Relaxed crystal structures

Na4CdP2 (R-3m), relaxed in r2SCAN:
{"group": "R-3m", "cell": {"a": 4.992, "c": 25.577}, "sites": [["Na", "6c", 0, 0, 0.2066], ["Na", "6c", 0, 0, 0.4064], ["Cd", "3a", 0, 0, 0], ["P", "6c", 0, 0, 0.0936]]}

Y4AsP2 (I4/mmm), relaxed in r2SCAN:
{"group": "I4/mmm", "cell": {"a": 5.668, "c": 11.248}, "sites": [["Y", "4c", 0, 0.5, 0], ["Y", "4e", 0, 0, 0.2502], ["As", "2b", 0, 0, 0.5], ["P", "4d", 0, 0.5, 0.25]]}

Y4AsP2 (C2/c), relaxed in r2SCAN:
{"group": "C2/c", "cell": {"a": 7.98, "b": 16.105, "c": 6.944, "beta": 125.63}, "sites": [["Y", "8f", 0.2518, 0.1918, 0.2502], ["Y", "8f", 0.2496, 0.4335, 0.2491], ["As", "4e", 0, 0.561, 0.25], ["P", "4e", 0, 0.3143, 0.25], ["P", "4e", 0, 0.8132, 0.25]]}

Sc4AsP2 (C2/c), relaxed in r2SCAN:
{"group": "C2/c", "cell": {"a": 7.47, "b": 15.082, "c": 6.507, "beta": 125.87}, "sites": [["Sc", "8f", 0.2529, 0.1927, 0.2506], ["Sc", "8f", 0.2503, 0.4333, 0.251], ["As", "4e", 0, 0.5609, 0.25], ["P", "4e", 0, 0.3139, 0.25], ["P", "4e", 0, 0.8145, 0.25]]}

La4AsP2 (I-42d), relaxed in r2SCAN:
{"group": "I-42d", "cell": {"a": 9.113, "c": 9.053}, "sites": [["La", "16e", 0.0654, 0.3204, 0.938], ["As", "4a", 0, 0, 0], ["P", "8d", 0.3714, 0.25, 0.125]]}

ZrFe4P2 (P42/mnm), relaxed in r2SCAN:
{"group": "P4_2/mnm", "cell": {"a": 7.03, "c": 3.636}, "sites": [["Zr", "2b", 0, 0, 0.5], ["Fe", "8i", 0.0898, 0.3403, 0], ["P", "4g", 0.211, 0.789, 0]]}

Th4AsP2 (I-42d), relaxed in r2SCAN:
{"group": "I-42d", "cell": {"a": 8.902, "c": 8.868}, "sites": [["Th", "16e", 0.0655, 0.3192, 0.9363], ["As", "4a", 0, 0, 0], ["P", "8d", 0.3738, 0.25, 0.125]]}

Y4AsP2 (R-3m), relaxed in r2SCAN:
{"group": "R-3m", "cell": {"a": 4.029, "c": 38.428}, "sites": [["Y", "6c", 0, 0, 0.1253], ["Y", "6c", 0, 0, 0.3764], ["As", "3a", 0, 0, 0], ["P", "6c", 0, 0, 0.2462]]}
